Relaxed structures from a DFT study of an adlayer of NH3 on Si-terminated TaSi2(10-12)

They can include metastable forms and reference structures, such as a clean host or a free molecule. Learned potentials proposed many of the starting structures, and made any amorphous part.

A slab (H18N6Si60Ta27), relaxed in rev-vdW-DF2 with the first 45 atoms held:
111
Lattice="14.3049 0 0 -4.6427 10.6756 0 0 0 22.5" pbc="T T F"
Si 10.787 1.638 6
Si 6.519 2.264 6.038
Si -0.298 5.197 6
Si 9.74 5.822 6.038
Si 2.923 8.755 6
Si -1.344 9.381 6.038
Si 13.721 0.529 6.488
Si 2.636 4.087 6.488
Si 5.857 7.646 6.488
Ta 8.317 0.564 6.88
Si 4.068 1.101 6.86
Ta 11.538 4.123 6.88
Si 7.289 4.66 6.86
Ta 0.454 7.681 6.88
Si 10.509 8.218 6.86
Ta 0.257 3.004 7.31
Ta 3.478 6.563 7.31
Ta 6.698 10.121 7.31
Ta 1.67 0.107 7.74
Ta 4.891 3.665 7.74
Ta 8.112 7.224 7.74
Si 9.069 3.049 7.759
Si -2.015 6.607 7.759
Si 1.205 10.166 7.759
Si 12.182 1.921 8.132
Si 1.098 5.48 8.132
Si 4.319 9.038 8.132
Si 6.761 2.045 8.581
Si 2.493 2.671 8.62
Si 9.981 5.604 8.581
Si 5.714 6.229 8.62
Si -1.103 9.162 8.581
Si 8.935 9.788 8.62
Si 9.695 0.936 9.069
Si -1.389 4.494 9.069
Si 1.831 8.053 9.069
Si 0.042 1.508 9.442
Si 3.263 5.067 9.442
Si 6.483 8.625 9.442
Ta 4.291 0.971 9.461
Ta 7.512 4.53 9.461
Ta 10.733 8.088 9.461
Ta 10.536 3.411 9.891
Ta -0.548 6.97 9.891
Ta 2.672 10.528 9.891
Ta 11.95 0.53 10.327
Si 5.065 3.454 10.323
Ta 0.853 4.077 10.298
Si 8.285 7.012 10.329
Ta 4.076 7.638 10.309
Si -2.824 10.552 10.288
Si 8.171 2.325 10.731
Si 11.385 5.884 10.741
Si 0.321 9.433 10.711
Si 2.697 2.447 11.153
Si 12.77 3.101 11.159
Si 5.912 5.986 11.188
Si 1.685 6.666 11.203
Si 4.893 10.226 11.204
Si 9.151 9.579 11.284
Si 5.68 1.396 11.71
Si 8.906 4.931 11.737
Si -2.192 8.477 11.709
Ta 0.306 1.423 11.981
Ta 3.491 4.959 12.003
Ta 6.721 8.536 11.997
Si 10.384 1.915 12.204
Si -0.651 5.479 12.22
Si 2.546 9.046 12.23
Ta 3.327 0.246 12.338
Ta 6.514 3.809 12.489
Ta 9.744 7.383 12.495
Ta 7.931 0.912 12.942
Si 1.171 3.784 12.923
Ta 11.205 4.441 12.938
Si 4.396 7.295 12.946
Ta 0.074 8.04 12.929
Si 12.202 0.282 12.961
Si 7.276 6.292 13.148
Si 3.945 2.666 13.182
Si -3.615 9.889 13.217
Si -2.211 6.888 13.546
Si 0.948 10.504 13.547
Si 12.901 2.577 13.603
Si 8.871 3.347 13.566
Si 1.663 6.1 13.597
Si 4.861 9.597 13.584
N 5.984 3.985 14.855
H 5.303 4.75 14.931
N 9.215 7.695 14.851
H 8.552 8.481 14.851
N 8.013 1.026 15.341
H 0.127 1.289 15.263
H 5.543 3.153 15.269
N 11.115 4.64 15.339
H 8.734 6.909 15.311
N 0.057 8.264 15.316
H 6.827 4.242 15.384
H 10.049 7.972 15.385
N -0.484 2.087 15.503
H 10.309 5.214 15.612
H -0.671 8.938 15.58
H 7.916 0.074 15.713
H 8.906 1.412 15.674
H 7.257 1.599 15.73
H 11.96 5.067 15.743
H -0.169 7.357 15.738
H 0.953 8.59 15.698
H 0.114 2.861 15.813
H 10.964 3.711 15.75
H 13.188 1.81 16.261

A slab (H21N7Si60Ta27), relaxed in rev-vdW-DF2 with the first 45 atoms held:
115
Lattice="14.3049 0 0 -4.6427 10.6756 0 0 0 22.5" pbc="T T F"
Si 10.787 1.638 6
Si 6.519 2.264 6.038
Si -0.298 5.197 6
Si 9.74 5.822 6.038
Si 2.923 8.755 6
Si -1.344 9.381 6.038
Si 13.721 0.529 6.488
Si 2.636 4.087 6.488
Si 5.857 7.646 6.488
Ta 8.317 0.564 6.88
Si 4.068 1.101 6.86
Ta 11.538 4.123 6.88
Si 7.289 4.66 6.86
Ta 0.454 7.681 6.88
Si 10.509 8.218 6.86
Ta 0.257 3.004 7.31
Ta 3.478 6.563 7.31
Ta 6.698 10.121 7.31
Ta 1.67 0.107 7.74
Ta 4.891 3.665 7.74
Ta 8.112 7.224 7.74
Si 9.069 3.049 7.759
Si -2.015 6.607 7.759
Si 1.205 10.166 7.759
Si 12.182 1.921 8.132
Si 1.098 5.48 8.132
Si 4.319 9.038 8.132
Si 6.761 2.045 8.581
Si 2.493 2.671 8.62
Si 9.981 5.604 8.581
Si 5.714 6.229 8.62
Si -1.103 9.162 8.581
Si 8.935 9.788 8.62
Si 9.695 0.936 9.069
Si -1.389 4.494 9.069
Si 1.831 8.053 9.069
Si 0.042 1.508 9.442
Si 3.263 5.067 9.442
Si 6.483 8.625 9.442
Ta 4.291 0.971 9.461
Ta 7.512 4.53 9.461
Ta 10.733 8.088 9.461
Ta 10.536 3.411 9.891
Ta -0.548 6.97 9.891
Ta 2.672 10.528 9.891
Ta 11.942 0.531 10.318
Si 5.062 3.444 10.322
Ta 0.857 4.074 10.309
Si 8.282 7.002 10.325
Ta 4.075 7.635 10.306
Si -2.799 10.556 10.318
Si 8.168 2.323 10.725
Si 11.385 5.887 10.74
Si 0.306 9.444 10.726
Si 2.689 2.421 11.18
Si 12.769 3.112 11.154
Si 5.908 5.98 11.179
Si 1.679 6.668 11.203
Si 9.127 9.551 11.211
Si 4.895 10.223 11.198
Si 5.674 1.371 11.727
Si 8.913 4.924 11.728
Si -2.197 8.485 11.738
Ta 0.274 1.416 11.986
Ta 3.494 4.97 11.988
Ta 6.714 8.528 11.99
Si 10.382 1.916 12.192
Si -0.657 5.477 12.229
Si 2.562 9.03 12.22
Ta 3.307 0.244 12.467
Ta 6.524 3.807 12.481
Ta 9.739 7.367 12.486
Si 12.198 0.247 12.941
Ta 7.947 0.913 12.932
Si 1.164 3.753 12.947
Ta 11.2 4.446 12.934
Si 4.397 7.295 12.946
Ta 0.084 8.029 12.929
Si 4.041 2.735 13.138
Si 7.275 6.292 13.127
Si -3.802 9.864 13.167
Si 1.022 10.452 13.547
Si 12.805 2.522 13.58
Si 8.878 3.349 13.566
Si 1.647 6.045 13.588
Si -2.207 6.894 13.559
Si 4.863 9.593 13.578
N 2.877 0.425 14.868
N 6.017 4.013 14.858
H 5.326 4.771 14.932
N 9.229 7.578 14.865
H 8.537 8.337 14.912
H 2.265 1.243 14.955
N 8.057 1.028 15.335
H 5.588 3.178 15.279
N 11.176 4.63 15.342
H 8.79 6.753 15.299
N 0.185 8.134 15.338
H -2.256 10.293 15.281
H 3.752 0.62 15.375
H -0.246 1.118 15.364
H 6.861 4.283 15.38
H 10.064 7.863 15.393
N -0.728 2.011 15.556
H 7.879 0.09 15.712
H 8.986 1.332 15.651
H 7.363 1.671 15.734
H 10.927 3.718 15.746
H 12.077 4.948 15.722
H 10.46 5.295 15.654
H 0.002 7.191 15.701
H 1.114 8.428 15.663
H -0.512 8.768 15.745
H -0.031 2.704 15.855
H 12.887 1.867 16.302

A slab (H21N7Si60Ta27), relaxed in rev-vdW-DF2 with the first 45 atoms held:
115
Lattice="14.3049 0 0 -4.6427 10.6756 0 0 0 22.5" pbc="T T F"
Si 10.787 1.638 6
Si 6.519 2.264 6.038
Si -0.298 5.197 6
Si 9.74 5.822 6.038
Si 2.923 8.755 6
Si -1.344 9.381 6.038
Si 13.721 0.529 6.488
Si 2.636 4.087 6.488
Si 5.857 7.646 6.488
Ta 8.317 0.564 6.88
Si 4.068 1.101 6.86
Ta 11.538 4.123 6.88
Si 7.289 4.66 6.86
Ta 0.454 7.681 6.88
Si 10.509 8.218 6.86
Ta 0.257 3.004 7.31
Ta 3.478 6.563 7.31
Ta 6.698 10.121 7.31
Ta 1.67 0.107 7.74
Ta 4.891 3.665 7.74
Ta 8.112 7.224 7.74
Si 9.069 3.049 7.759
Si -2.015 6.607 7.759
Si 1.205 10.166 7.759
Si 12.182 1.921 8.132
Si 1.098 5.48 8.132
Si 4.319 9.038 8.132
Si 6.761 2.045 8.581
Si 2.493 2.671 8.62
Si 9.981 5.604 8.581
Si 5.714 6.229 8.62
Si -1.103 9.162 8.581
Si 8.935 9.788 8.62
Si 9.695 0.936 9.069
Si -1.389 4.494 9.069
Si 1.831 8.053 9.069
Si 0.042 1.508 9.442
Si 3.263 5.067 9.442
Si 6.483 8.625 9.442
Ta 4.291 0.971 9.461
Ta 7.512 4.53 9.461
Ta 10.733 8.088 9.461
Ta 10.536 3.411 9.891
Ta -0.548 6.97 9.891
Ta 2.672 10.528 9.891
Ta 11.943 0.518 10.308
Si 5.072 3.439 10.326
Ta 0.867 4.08 10.317
Si 8.283 7.003 10.325
Ta 4.078 7.631 10.307
Si -2.796 10.545 10.331
Si 8.169 2.321 10.723
Si 11.384 5.894 10.695
Si 0.295 9.442 10.743
Si 12.779 3.085 11.13
Si 2.683 2.428 11.223
Si 5.908 5.975 11.183
Si 1.685 6.669 11.162
Si 9.135 9.543 11.214
Si 4.893 10.22 11.198
Si 5.669 1.362 11.748
Si 8.88 4.927 11.723
Si -2.21 8.465 11.814
Ta 0.271 1.408 12.007
Ta 3.496 4.976 11.992
Ta 6.715 8.532 11.993
Si -0.685 5.458 12.134
Si 10.384 1.904 12.184
Si 2.564 9.029 12.232
Ta 3.3 0.237 12.48
Ta 6.543 3.8 12.488
Ta 9.748 7.337 12.481
Ta 11.179 4.435 12.8
Si 12.202 0.272 12.925
Ta 7.952 0.924 12.93
Si 4.381 7.325 12.943
Ta 0.101 7.987 12.929
Si 1.091 3.816 12.956
Si 7.259 6.304 13.132
Si 4.074 2.748 13.165
Si -3.837 9.841 13.2
Si 12.774 2.592 13.594
Si 8.954 3.361 13.585
Si 1.721 6.089 13.594
Si -2.169 6.718 13.59
Si 4.886 9.622 13.592
Si 1.026 10.43 13.563
N 2.848 0.466 14.871
H 2.244 1.296 14.907
N 6.116 3.982 14.883
N 9.384 7.263 14.873
H 5.521 4.813 14.965
H 8.554 7.818 15.11
H 9.239 6.297 15.192
N 8.01 1.033 15.337
H 5.603 3.186 15.291
N -0.015 8.18 15.332
H -2.317 10.365 15.304
H 3.711 0.668 15.393
H 6.988 4.159 15.4
H 3.038 4.723 15.411
H 10.2 7.65 15.361
H -0.492 1.164 15.52
N 13.332 2.074 15.561
N 2.59 5.639 15.569
H -0.821 8.748 15.615
H 7.89 0.078 15.694
H 8.904 1.401 15.686
H 7.252 1.606 15.723
H -0.164 7.245 15.727
H 0.829 8.608 15.74
H 3.322 6.336 15.751
H -0.335 2.784 15.936
H 12.506 2.007 16.165
H 1.96 5.581 16.377

A slab (H21N7Si60Ta27), relaxed in rev-vdW-DF2 with the first 45 atoms held:
115
Lattice="14.3049 0 0 -4.6427 10.6756 0 0 0 22.5" pbc="T T F"
Si 10.787 1.638 6
Si 6.519 2.264 6.038
Si -0.298 5.197 6
Si 9.74 5.822 6.038
Si 2.923 8.755 6
Si -1.344 9.381 6.038
Si 13.721 0.529 6.488
Si 2.636 4.087 6.488
Si 5.857 7.646 6.488
Ta 8.317 0.564 6.88
Si 4.068 1.101 6.86
Ta 11.538 4.123 6.88
Si 7.289 4.66 6.86
Ta 0.454 7.681 6.88
Si 10.509 8.218 6.86
Ta 0.257 3.004 7.31
Ta 3.478 6.563 7.31
Ta 6.698 10.121 7.31
Ta 1.67 0.107 7.74
Ta 4.891 3.665 7.74
Ta 8.112 7.224 7.74
Si 9.069 3.049 7.759
Si -2.015 6.607 7.759
Si 1.205 10.166 7.759
Si 12.182 1.921 8.132
Si 1.098 5.48 8.132
Si 4.319 9.038 8.132
Si 6.761 2.045 8.581
Si 2.493 2.671 8.62
Si 9.981 5.604 8.581
Si 5.714 6.229 8.62
Si -1.103 9.162 8.581
Si 8.935 9.788 8.62
Si 9.695 0.936 9.069
Si -1.389 4.494 9.069
Si 1.831 8.053 9.069
Si 0.042 1.508 9.442
Si 3.263 5.067 9.442
Si 6.483 8.625 9.442
Ta 4.291 0.971 9.461
Ta 7.512 4.53 9.461
Ta 10.733 8.088 9.461
Ta 10.536 3.411 9.891
Ta -0.548 6.97 9.891
Ta 2.672 10.528 9.891
Ta 11.944 0.532 10.315
Si 5.028 3.439 10.282
Ta 0.864 4.071 10.312
Si 8.295 7.023 10.335
Ta 4.071 7.644 10.291
Si -2.792 10.568 10.321
Si 8.194 2.3 10.699
Si 11.393 5.89 10.748
Si 0.3 9.44 10.721
Si 12.764 3.11 11.158
Si 5.874 6.014 11.195
Si 1.682 6.658 11.196
Si 9.139 9.555 11.223
Si 4.896 10.222 11.196
Si 2.717 2.463 11.277
Si 5.687 1.348 11.688
Si 8.985 4.901 11.663
Si -2.209 8.5 11.749
Ta 0.286 1.421 11.987
Ta 3.524 4.98 12.002
Ta 6.709 8.54 11.988
Si 10.366 1.939 12.214
Si -0.657 5.48 12.232
Si 2.55 9.045 12.229
Ta 6.577 3.787 12.292
Ta 3.314 0.266 12.475
Ta 9.72 7.36 12.513
Si 12.195 0.249 12.928
Ta 7.942 0.936 12.929
Si 4.335 7.388 12.898
Ta 0.075 8.034 12.925
Si 1.136 3.778 12.954
Ta 11.202 4.441 12.952
Si 7.31 6.253 13.108
Si 4.299 2.773 13.188
Si -3.803 9.87 13.2
Si 12.813 2.515 13.578
Si 8.785 3.445 13.586
Si 1.685 6.082 13.588
Si -2.211 6.889 13.557
Si 4.951 9.705 13.602
Si 1.009 10.466 13.551
N 2.844 0.623 14.835
H 2.266 1.473 14.838
H 5.552 5.679 14.808
N 9.284 7.606 14.924
N 6.491 6.067 15.014
H 8.528 8.303 14.977
N 7.921 1.149 15.309
H 10.125 8.022 15.345
N 0.125 8.159 15.33
H -2.346 10.546 15.28
H 3.705 0.817 15.362
H -0.252 1.089 15.373
N 11.231 4.587 15.353
H 9.013 6.775 15.465
H 7.157 1.784 15.571
N -0.736 1.977 15.582
H 7.011 5.36 15.552
H 6.369 6.937 15.553
H 7.74 0.23 15.727
H 8.798 1.521 15.694
H 12.164 4.834 15.706
H 10.578 5.298 15.698
H -0.019 7.214 15.707
H 1.023 8.514 15.68
H -0.623 8.761 15.691
H 10.937 3.687 15.751
H -0.044 2.659 15.912
H 12.869 1.812 16.314

A slab (H21N7Si60Ta27), relaxed in rev-vdW-DF2 with the first 45 atoms held:
115
Lattice="14.3049 0 0 -4.6427 10.6756 0 0 0 22.5" pbc="T T F"
Si 10.787 1.638 6
Si 6.519 2.264 6.038
Si -0.298 5.197 6
Si 9.74 5.822 6.038
Si 2.923 8.755 6
Si -1.344 9.381 6.038
Si 13.721 0.529 6.488
Si 2.636 4.087 6.488
Si 5.857 7.646 6.488
Ta 8.317 0.564 6.88
Si 4.068 1.101 6.86
Ta 11.538 4.123 6.88
Si 7.289 4.66 6.86
Ta 0.454 7.681 6.88
Si 10.509 8.218 6.86
Ta 0.257 3.004 7.31
Ta 3.478 6.563 7.31
Ta 6.698 10.121 7.31
Ta 1.67 0.107 7.74
Ta 4.891 3.665 7.74
Ta 8.112 7.224 7.74
Si 9.069 3.049 7.759
Si -2.015 6.607 7.759
Si 1.205 10.166 7.759
Si 12.182 1.921 8.132
Si 1.098 5.48 8.132
Si 4.319 9.038 8.132
Si 6.761 2.045 8.581
Si 2.493 2.671 8.62
Si 9.981 5.604 8.581
Si 5.714 6.229 8.62
Si -1.103 9.162 8.581
Si 8.935 9.788 8.62
Si 9.695 0.936 9.069
Si -1.389 4.494 9.069
Si 1.831 8.053 9.069
Si 0.042 1.508 9.442
Si 3.263 5.067 9.442
Si 6.483 8.625 9.442
Ta 4.291 0.971 9.461
Ta 7.512 4.53 9.461
Ta 10.733 8.088 9.461
Ta 10.536 3.411 9.891
Ta -0.548 6.97 9.891
Ta 2.672 10.528 9.891
Ta 11.942 0.528 10.314
Si 5.067 3.427 10.329
Ta 0.863 4.076 10.32
Si 8.289 7.001 10.332
Ta 4.083 7.625 10.298
Si -2.798 10.559 10.322
Si 8.162 2.32 10.728
Si 11.385 5.882 10.738
Si 0.299 9.459 10.697
Si 1.699 6.645 11.136
Si 2.696 2.426 11.214
Si 12.763 3.104 11.151
Si 5.906 5.971 11.186
Si 9.125 9.547 11.214
Si 4.898 10.221 11.198
Si 8.914 4.918 11.741
Si -2.212 8.483 11.732
Si 5.635 1.356 11.811
Ta 0.274 1.419 11.993
Ta 3.494 4.964 12.003
Ta 6.714 8.527 11.994
Si 10.381 1.91 12.198
Si -0.703 5.467 12.182
Si 2.581 9.011 12.168
Ta 3.305 0.217 12.474
Ta 6.526 3.794 12.478
Ta 9.754 7.364 12.505
Ta 0.094 7.992 12.796
Si 12.187 0.257 12.934
Ta 7.932 0.894 12.928
Ta 11.205 4.455 12.934
Si 4.378 7.309 12.937
Si 1.11 3.849 12.954
Si 7.282 6.292 13.125
Si 3.999 2.723 13.219
Si -3.807 9.872 13.163
Si 12.826 2.542 13.581
Si 8.888 3.327 13.571
Si 1.686 6.156 13.603
Si -2.135 6.92 13.592
Si 4.872 9.604 13.587
Si 1.056 10.276 13.571
N 3.019 0.083 14.881
N 6.079 4.002 14.868
H 5.481 4.833 14.936
N 9.242 7.571 14.877
H 8.557 8.336 14.914
H 2.187 0.614 15.162
H -1.737 9.779 15.173
H -0.275 1.049 15.324
N 7.961 1.017 15.331
H 5.563 3.214 15.284
N 11.166 4.639 15.337
H 8.789 6.751 15.307
H 3.842 0.473 15.356
H 6.952 4.183 15.382
H 10.073 7.85 15.413
N 2.416 5.804 15.549
N -0.729 1.947 15.559
H 2.858 4.874 15.57
H 10.423 5.275 15.646
H 7.856 0.064 15.697
H 8.843 1.412 15.683
H 7.192 1.584 15.702
H 10.946 3.718 15.735
H 12.055 4.985 15.722
H 3.126 6.521 15.739
H -0.009 2.602 15.882
H 12.883 1.794 16.3
H 1.674 5.866 16.255

A slab (H24N8Si60Ta27), relaxed in rev-vdW-DF2 with the first 45 atoms held:
119
Lattice="14.3049 0 0 -4.6427 10.6756 0 0 0 22.5" pbc="T T F"
Si 10.787 1.638 6
Si 6.519 2.264 6.038
Si -0.298 5.197 6
Si 9.74 5.822 6.038
Si 2.923 8.755 6
Si -1.344 9.381 6.038
Si 13.721 0.529 6.488
Si 2.636 4.087 6.488
Si 5.857 7.646 6.488
Ta 8.317 0.564 6.88
Si 4.068 1.101 6.86
Ta 11.538 4.123 6.88
Si 7.289 4.66 6.86
Ta 0.454 7.681 6.88
Si 10.509 8.218 6.86
Ta 0.257 3.004 7.31
Ta 3.478 6.563 7.31
Ta 6.698 10.121 7.31
Ta 1.67 0.107 7.74
Ta 4.891 3.665 7.74
Ta 8.112 7.224 7.74
Si 9.069 3.049 7.759
Si -2.015 6.607 7.759
Si 1.205 10.166 7.759
Si 12.182 1.921 8.132
Si 1.098 5.48 8.132
Si 4.319 9.038 8.132
Si 6.761 2.045 8.581
Si 2.493 2.671 8.62
Si 9.981 5.604 8.581
Si 5.714 6.229 8.62
Si -1.103 9.162 8.581
Si 8.935 9.788 8.62
Si 9.695 0.936 9.069
Si -1.389 4.494 9.069
Si 1.831 8.053 9.069
Si 0.042 1.508 9.442
Si 3.263 5.067 9.442
Si 6.483 8.625 9.442
Ta 4.291 0.971 9.461
Ta 7.512 4.53 9.461
Ta 10.733 8.088 9.461
Ta 10.536 3.411 9.891
Ta -0.548 6.97 9.891
Ta 2.672 10.528 9.891
Ta 11.943 0.531 10.31
Si 5.035 3.435 10.279
Ta 0.868 4.083 10.329
Si 8.299 7.023 10.333
Ta 4.073 7.641 10.296
Si -2.791 10.568 10.322
Si 8.193 2.299 10.697
Si 11.394 5.885 10.745
Si 0.295 9.444 10.731
Si 1.689 6.662 11.149
Si 12.764 3.105 11.154
Si 5.878 6.013 11.19
Si 9.141 9.557 11.218
Si 4.896 10.221 11.197
Si 2.714 2.471 11.3
Si 5.678 1.348 11.705
Si 8.986 4.899 11.666
Si -2.191 8.496 11.757
Ta 0.286 1.42 11.993
Ta 3.529 4.987 11.997
Ta 6.712 8.54 11.988
Si 10.367 1.936 12.214
Si -0.689 5.471 12.2
Si 2.561 9.043 12.231
Ta 6.578 3.788 12.289
Ta 3.312 0.266 12.478
Ta 9.732 7.36 12.506
Si 12.191 0.244 12.919
Ta 7.941 0.936 12.921
Ta 11.201 4.436 12.948
Si 4.339 7.389 12.913
Ta 0.108 8.007 12.919
Si 1.104 3.832 12.972
Si 7.329 6.262 13.087
Si 4.296 2.788 13.216
Si -3.796 9.869 13.189
Si 12.809 2.509 13.573
Si 8.783 3.439 13.588
Si 1.76 6.13 13.581
Si -2.202 6.873 13.562
Si 4.944 9.704 13.611
Si 1.017 10.44 13.554
N 2.84 0.618 14.844
H 2.262 1.468 14.827
H 5.649 5.611 14.8
N 9.297 7.601 14.918
N 6.569 6.035 15.015
H 8.539 8.295 14.974
N 7.892 1.146 15.302
N 11.226 4.574 15.348
H 10.14 8.017 15.334
N -0.018 8.2 15.325
H -2.357 10.551 15.297
H 3.698 0.82 15.372
H -0.306 1.022 15.362
H 3.139 4.821 15.399
H 7.124 5.333 15.527
H 9.034 6.769 15.461
H 7.125 1.782 15.553
N 13.48 1.881 15.604
N 2.561 5.659 15.573
H 6.425 6.894 15.568
H -0.83 8.775 15.579
H 7.702 0.227 15.716
H 8.765 1.518 15.698
H 10.926 3.675 15.747
H 12.164 4.812 15.696
H 10.583 5.292 15.7
H -0.179 7.273 15.738
H 0.82 8.633 15.74
H 3.166 6.425 15.891
H -0.18 2.545 16.046
H 12.728 1.641 16.259
H 1.868 5.447 16.3
